Relaxed surfaces of VMoO5 (P4/n)

Miller indices refer to the conventional cell with roughly a = 6.6 Å, c = 4.3 Å. A slab's termination, or an adsorbate's site, needn't be the most stable one. Unless it was free, the lattice is the bulk crystal's, which may come from another functional.

A (001) slab with H added as an adsorbate (1 H, 4 Mo, 20 O and 4 V atoms, net moment 1 μB), relaxed in r2SCAN+rVV10+U with the first 8 atoms held:
29
Lattice="6.5525 0 0 0 6.5525 0 0 0 24.7543" pbc="T T F"
O 4.912 4.916 5.941
V 4.912 4.916 7.5
O 5.247 0.263 7.954
O 4.578 3.016 7.954
O 0.259 4.579 7.954
O 3.013 5.253 7.955
Mo 4.912 1.64 8.986
Mo 1.635 4.915 8.985
O 3.463 1.321 9.969
O 6.355 1.979 9.973
O 1.956 3.493 10.016
O 4.93 4.988 10.02
O 1.295 6.36 9.967
V 1.631 1.634 10.557
V 4.908 5.009 11.628
O 5.249 0.315 12.21
O 1.626 1.55 12.164
O 4.548 3.151 12.163
O 3.148 5.366 12.222
O 0.105 4.676 12.297
Mo 1.637 5.056 13.112
Mo 4.913 1.755 13.195
O 6.308 2.126 14.199
O 3.546 1.44 14.254
O 1.992 3.704 14.268
O 1.325 6.362 14.535
V 1.658 1.874 14.692
H 1.385 5.987 15.425
O 1.624 1.832 16.262

A (001) slab with H added as an adsorbate (1 H, 4 Mo, 20 O and 4 V atoms, net moment 1 μB), relaxed in r2SCAN+rVV10+U with the first 8 atoms held:
29
Lattice="6.5525 0 0 0 6.5525 0 0 0 24.7543" pbc="T T F"
O 4.912 4.916 5.941
V 4.912 4.916 7.5
O 5.247 0.263 7.954
O 4.578 3.016 7.954
O 0.259 4.579 7.954
O 3.013 5.253 7.955
Mo 4.912 1.64 8.986
Mo 1.635 4.915 8.985
O 3.471 1.305 9.977
O 6.352 1.973 9.981
O 1.971 3.467 9.967
O 4.916 4.916 10.037
O 1.299 6.364 9.966
V 1.636 1.639 10.552
V 4.911 4.917 11.64
O 0.205 4.524 12.15
O 3.059 5.31 12.133
O 5.289 0.187 12.232
O 1.638 1.638 12.17
O 4.52 3.093 12.227
Mo 1.638 4.917 13.128
Mo 4.909 1.643 13.205
O 6.248 2.049 14.241
O 2.042 3.553 14.152
O 1.257 6.282 14.156
O 3.592 1.242 14.283
V 1.641 1.644 14.438
O 1.628 1.644 16.227
H 2.488 1.517 16.647

A (001) slab (4 Mo, 20 O and 4 V atoms), relaxed in r2SCAN+rVV10+U with the first 8 atoms held:
28
Lattice="6.5525 0 0 0 6.5525 0 0 0 24.7543" pbc="T T F"
O 4.912 4.916 5.941
V 4.912 4.916 7.5
O 5.247 0.263 7.954
O 4.578 3.016 7.954
O 0.259 4.579 7.954
O 3.013 5.253 7.955
Mo 4.912 1.64 8.986
Mo 1.635 4.915 8.985
O 3.477 1.305 9.982
O 6.347 1.973 9.983
O 1.969 3.479 9.978
O 1.302 6.352 9.979
O 4.912 4.915 10.108
V 1.636 1.639 10.546
V 4.912 4.915 11.707
O 1.636 1.639 12.145
O 5.245 0.202 12.275
O 4.58 3.075 12.274
O 0.201 4.582 12.271
O 3.071 5.248 12.271
Mo 4.912 1.639 13.268
Mo 1.636 4.915 13.267
O 3.535 1.303 14.299
O 6.29 1.976 14.299
O 1.97 3.539 14.299
O 1.303 6.292 14.299
V 1.636 1.639 14.753
O 1.636 1.639 16.312
